Relaxed structures from a DFT study of C at the Σ13 (320)[001] symmetric tilt grain boundary in fcc Cu

They can include metastable forms and reference structures, such as a clean host or a free molecule. Learned potentials proposed many of the starting structures, and made any amorphous part.

A slab (Cu149), relaxed in r2SCAN with the first 24 atoms held:
149
Lattice="5.3635 6.4461 0 -5.3635 6.4461 0 0 0 37.28" pbc="T T F"
Cu 0.001 3.443 16.398
Cu -1.787 9.889 16.398
Cu 1.788 9.889 16.398
Cu 0.001 1.024 16.873
Cu -1.787 7.47 16.873
Cu 1.788 7.47 16.873
Cu -1.787 4.942 17.011
Cu 1.788 4.942 17.011
Cu 0.001 11.388 17.011
Cu -1.787 2.52 18.138
Cu 1.788 2.519 18.138
Cu -3.575 6.287 18.144
Cu 0.001 6.287 18.144
Cu 3.576 6.287 18.144
Cu 0.001 8.966 18.138
Cu -1.787 4.937 19.281
Cu 1.788 4.937 19.281
Cu 0.001 11.383 19.281
Cu 0.001 1.023 19.424
Cu -1.787 7.469 19.424
Cu 1.788 7.469 19.424
Cu 0.001 3.444 19.907
Cu -1.787 9.89 19.907
Cu 1.788 9.89 19.907
Cu 0.001 1.498 6.511
Cu -1.786 7.944 6.51
Cu 1.79 7.943 6.509
Cu -1.787 5.476 6.941
Cu 1.79 5.476 6.94
Cu 0.002 11.921 6.94
Cu -1.787 2.987 7.361
Cu 1.79 2.987 7.36
Cu 0.002 9.433 7.36
Cu -3.574 6.945 7.83
Cu 0.002 6.945 7.829
Cu 3.577 6.945 7.829
Cu -3.574 4.457 8.283
Cu 0.002 4.457 8.282
Cu 3.578 4.457 8.282
Cu 0.001 2.007 8.867
Cu -1.786 8.453 8.867
Cu 1.789 8.453 8.866
Cu -1.786 5.962 9.347
Cu 1.789 5.962 9.347
Cu 0.001 12.408 9.347
Cu -1.787 3.486 9.825
Cu 1.789 3.486 9.825
Cu 0.001 9.932 9.824
Cu -3.575 7.45 10.348
Cu 0.001 7.45 10.347
Cu 3.576 7.45 10.347
Cu -3.575 4.964 10.799
Cu 0.001 4.964 10.798
Cu 3.577 4.964 10.797
Cu 0.001 2.488 11.334
Cu -1.787 8.934 11.334
Cu 1.789 8.934 11.334
Cu 0.001 0.014 11.824
Cu -1.787 6.46 11.824
Cu 1.789 6.46 11.824
Cu -1.787 3.964 12.284
Cu 1.788 3.964 12.284
Cu 0 10.41 12.284
Cu 0.001 7.952 12.85
Cu 3.576 7.951 12.85
Cu -3.575 7.952 12.851
Cu -3.575 5.462 13.26
Cu 0.001 5.461 13.26
Cu 3.577 5.462 13.259
Cu 0.001 2.972 13.834
Cu -1.787 9.418 13.834
Cu 1.789 9.418 13.834
Cu 0.001 0.527 14.319
Cu -1.787 6.973 14.319
Cu 1.789 6.973 14.32
Cu -1.787 4.441 14.703
Cu 1.789 4.441 14.703
Cu 0.001 10.887 14.703
Cu -3.575 8.464 15.412
Cu 0 8.464 15.411
Cu 3.576 8.464 15.411
Cu -3.575 5.968 15.693
Cu 0 5.968 15.692
Cu 3.576 5.968 15.692
Cu -3.573 5.969 20.598
Cu 0.002 5.969 20.597
Cu 3.578 5.97 20.596
Cu -3.574 8.465 20.884
Cu 0.002 8.464 20.885
Cu 3.578 8.464 20.885
Cu -1.783 4.443 21.593
Cu 1.792 4.445 21.594
Cu 0.004 10.889 21.593
Cu 0.005 0.529 21.973
Cu -1.785 6.975 21.973
Cu 1.792 6.975 21.976
Cu 0.006 2.975 22.463
Cu -1.784 9.422 22.463
Cu 1.793 9.42 22.46
Cu -3.57 5.463 23.033
Cu 0.004 5.466 23.029
Cu 3.583 5.466 23.029
Cu -3.57 7.955 23.448
Cu 0.003 7.954 23.447
Cu 3.584 7.954 23.447
Cu -1.782 3.967 24.017
Cu 1.794 3.971 24.017
Cu 0.007 10.413 24.017
Cu 0.011 0.018 24.471
Cu -1.786 6.464 24.471
Cu 1.795 6.463 24.473
Cu 0.009 2.492 24.964
Cu -1.783 8.938 24.964
Cu 1.795 8.933 24.957
Cu -3.568 4.965 25.495
Cu 0.003 4.972 25.488
Cu 3.588 4.972 25.488
Cu 0.001 7.456 25.949
Cu 3.591 7.456 25.949
Cu -3.568 7.456 25.96
Cu -1.781 3.479 26.484
Cu 1.796 3.486 26.479
Cu 0.01 9.925 26.484
Cu -1.791 5.969 26.96
Cu 1.797 5.97 26.953
Cu 0.02 12.415 26.96
Cu 0.021 2.005 27.448
Cu -1.79 8.451 27.448
Cu 1.797 8.452 27.436
Cu 0.006 4.48 27.944
Cu 3.589 4.48 27.943
Cu -3.566 4.49 27.966
Cu 0.004 6.973 28.415
Cu 3.591 6.973 28.415
Cu -3.566 6.958 28.498
Cu -1.779 2.984 28.992
Cu 1.798 2.975 28.998
Cu 0.012 9.43 28.992
Cu 1.798 5.452 29.45
Cu -1.807 5.479 29.469
Cu 0.04 11.925 29.468
Cu -0.001 1.512 29.892
Cu 1.799 7.949 29.907
Cu -1.767 7.958 29.891
Cu -0.005 3.999 30.34
Cu -1.762 10.445 30.34
Cu 1.798 10.408 30.329
Cu 0.024 6.462 30.757
Cu 3.572 6.461 30.758

A slab (CCu150), relaxed in r2SCAN with the first 24 atoms held:
151
Lattice="5.3635 6.4461 0 -5.3635 6.4461 0 0 0 37.28" pbc="T T F"
Cu 0.001 3.443 16.398
Cu -1.787 9.889 16.398
Cu 1.788 9.889 16.398
Cu 0.001 1.024 16.873
Cu -1.787 7.47 16.873
Cu 1.788 7.47 16.873
Cu -1.787 4.942 17.011
Cu 1.788 4.942 17.011
Cu 0.001 11.388 17.011
Cu -1.787 2.52 18.138
Cu 1.788 2.519 18.138
Cu -3.575 6.287 18.144
Cu 0.001 6.287 18.144
Cu 3.576 6.287 18.144
Cu 0.001 8.966 18.138
Cu -1.787 4.937 19.281
Cu 1.788 4.937 19.281
Cu 0.001 11.383 19.281
Cu 0.001 1.023 19.424
Cu -1.787 7.469 19.424
Cu 1.788 7.469 19.424
Cu 0.001 3.444 19.907
Cu -1.787 9.89 19.907
Cu 1.788 9.89 19.907
C 3.576 6.652 6.224
Cu -0.269 1.452 6.443
Cu 2.058 7.898 6.443
Cu -1.786 7.96 6.494
Cu 2.089 5.468 6.827
Cu -0.299 11.915 6.827
Cu -1.787 5.537 6.918
Cu 1.733 2.948 7.307
Cu 0.058 9.395 7.307
Cu -1.788 3.127 7.412
Cu -3.672 6.945 7.731
Cu 0.098 6.945 7.731
Cu -3.654 4.508 8.208
Cu 0.08 4.507 8.207
Cu 3.576 7 8.151
Cu 3.577 4.355 8.366
Cu -1.786 8.396 8.827
Cu 0.017 2.037 8.867
Cu 1.773 8.483 8.867
Cu -1.786 5.944 9.294
Cu 1.765 5.95 9.357
Cu 0.024 12.396 9.357
Cu -1.787 3.493 9.829
Cu 1.788 3.472 9.814
Cu 0.001 9.918 9.814
Cu -3.566 7.436 10.323
Cu -0.008 7.435 10.324
Cu 3.576 7.479 10.471
Cu -3.57 4.954 10.78
Cu -0.005 4.954 10.78
Cu 3.576 4.975 10.81
Cu 0.019 2.488 11.343
Cu -1.787 8.931 11.307
Cu 1.769 8.933 11.342
Cu -1.788 6.448 11.802
Cu -5.346 6.459 11.836
Cu 1.772 6.458 11.836
Cu -1.787 3.955 12.283
Cu 1.791 3.966 12.28
Cu -0.003 10.412 12.28
Cu -3.559 7.948 12.844
Cu -0.015 7.948 12.844
Cu 3.576 7.964 12.902
Cu -3.566 5.454 13.256
Cu -0.008 5.454 13.256
Cu 3.576 5.469 13.267
Cu 0.012 2.972 13.839
Cu -1.788 9.421 13.827
Cu 1.777 9.418 13.839
Cu 0.011 0.528 14.322
Cu -1.787 6.968 14.316
Cu 1.777 6.974 14.321
Cu -1.787 4.433 14.706
Cu 1.792 4.443 14.702
Cu -0.002 10.889 14.702
Cu -3.572 8.465 15.411
Cu -0.004 8.464 15.411
Cu 3.576 8.465 15.427
Cu -3.573 5.965 15.692
Cu -0.003 5.964 15.691
Cu 3.576 5.972 15.694
Cu -3.574 5.968 20.595
Cu -0.001 5.968 20.595
Cu 3.577 5.967 20.598
Cu -3.575 8.463 20.883
Cu 0 8.463 20.884
Cu 3.576 8.462 20.886
Cu -1.787 4.44 21.592
Cu 1.789 4.442 21.593
Cu 0.002 10.888 21.592
Cu 0.002 0.526 21.971
Cu -1.787 6.973 21.972
Cu 1.788 6.973 21.971
Cu 0.002 2.972 22.46
Cu -1.787 9.418 22.46
Cu 1.789 9.418 22.46
Cu -3.573 5.461 23.027
Cu 0.001 5.462 23.027
Cu 3.577 5.462 23.028
Cu -3.574 7.951 23.444
Cu 0.001 7.951 23.444
Cu 3.577 7.95 23.445
Cu -1.786 3.963 24.015
Cu 1.789 3.964 24.015
Cu 0.002 10.41 24.015
Cu 0.002 0.013 24.467
Cu -1.787 6.46 24.47
Cu 1.789 6.46 24.467
Cu 0.002 2.486 24.96
Cu -1.787 8.932 24.96
Cu 1.789 8.932 24.959
Cu -3.574 4.964 25.485
Cu 0.001 4.964 25.485
Cu 3.577 4.964 25.486
Cu -3.574 7.453 25.945
Cu 0.001 7.453 25.945
Cu 3.577 7.452 25.946
Cu -1.786 3.476 26.481
Cu 1.789 3.477 26.481
Cu 0.002 9.923 26.481
Cu -1.786 5.961 26.953
Cu 1.789 5.961 26.951
Cu 0.002 12.407 26.951
Cu 0.002 2.003 27.442
Cu -1.786 8.449 27.442
Cu 1.79 8.449 27.441
Cu -3.573 4.473 27.948
Cu 0.002 4.473 27.948
Cu 3.578 4.473 27.949
Cu -3.573 6.97 28.415
Cu 0.002 6.97 28.415
Cu 3.578 6.971 28.415
Cu -1.785 2.973 28.998
Cu 1.791 2.973 28.998
Cu 0.003 9.42 28.998
Cu -1.785 5.459 29.463
Cu 1.79 5.459 29.462
Cu 0.004 11.905 29.462
Cu 0.003 1.507 29.915
Cu -1.785 7.953 29.915
Cu 1.79 7.953 29.914
Cu 0.003 3.989 30.351
Cu -1.785 10.434 30.35
Cu 1.791 10.435 30.35
Cu -3.572 6.468 30.771
Cu 0.002 6.467 30.771
Cu 3.578 6.467 30.769
